Relaxed structures: P4/nmm ThOS(001) on P4/nmm LaOCl(001)

1 cell of ThOS(001) on 1 of LaOCl(001), with [010] along [100]; the film is strained by +3.3% and +3.3% in the plane and −3.3% along its normal. The learned potential PET-MAD placed the film on the substrate, for up to three pairs of terminations. DFT then relaxed up to 6 Å on each side of the interface, with the rest of the substrate held and the rest of the film rigid, and the same atoms of each slab alone.

The interface (6 Cl, 6 La, 14 O, 8 S and 8 Th atoms), relaxed in r2SCAN+rVV10:
42
Lattice="4.0991 0 0 0 4.0991 0 0 0 60.48" pbc="T T F"
Cl 2.048 0.003 7.709
La 0.003 2.049 9.122
O 0.005 0.001 10.337
O 2.054 2.05 10.334
La 2.052 0.002 11.544
Cl 0 2.05 12.897
Cl 2.05 0 14.7
La 0 2.05 16.031
O 0 0 17.243
O 2.05 2.05 17.243
La 2.05 0 18.455
Cl 0 2.05 19.786
Cl 2.05 0 21.589
La 0 2.05 22.925
O 0 0 24.142
O 2.05 2.05 24.142
La 2.05 0.001 25.36
Cl 0 2.05 26.645
S 2.048 4.099 28.509
Th 4.097 2.048 29.584
O 2.048 2.049 30.867
O 4.098 4.098 30.867
Th 2.048 0 32.149
S 4.098 2.05 33.194
S 2.049 4.098 35.041
Th 4.098 2.047 36.091
O 2.048 2.048 37.384
O 4.098 4.097 37.381
Th 2.049 4.097 38.671
S 4.098 2.05 39.723
S 2.049 4.098 41.57
Th 4.098 2.047 42.621
O 2.048 2.048 43.913
O 4.098 4.097 43.91
Th 2.049 4.097 45.201
S 4.098 2.05 46.253
S 2.049 4.098 48.1
Th 4.095 2.047 49.15
O 2.047 2.047 50.423
O 4.098 4.098 50.422
Th 2.044 4.095 51.676
S 4.087 2.054 52.762

The strained slab of P4/nmm ThOS(001) alone (8 O, 8 S and 8 Th atoms), relaxed in r2SCAN+rVV10:
24
Lattice="4.0991 0 0 0 4.0991 0 0 0 38.4" pbc="T T F"
S 2.044 0.001 7.04
Th 4.095 2.048 8.145
O 2.046 2.049 9.43
O 4.095 4.098 9.43
Th 2.046 4.098 10.705
S 4.096 2.049 11.749
S 2.047 4.098 13.595
Th 4.096 2.047 14.646
O 2.047 2.047 15.938
O 4.096 4.096 15.935
Th 2.047 4.097 17.226
S 4.096 2.049 18.278
S 2.047 4.098 20.125
Th 4.096 2.047 21.176
O 2.047 2.047 22.468
O 4.096 4.096 22.465
Th 2.047 4.097 23.756
S 4.096 2.049 24.808
S 2.047 4.098 26.654
Th 4.093 2.047 27.705
O 2.045 2.046 28.978
O 4.096 4.098 28.976
Th 2.042 4.094 30.23
S 4.085 2.054 31.317
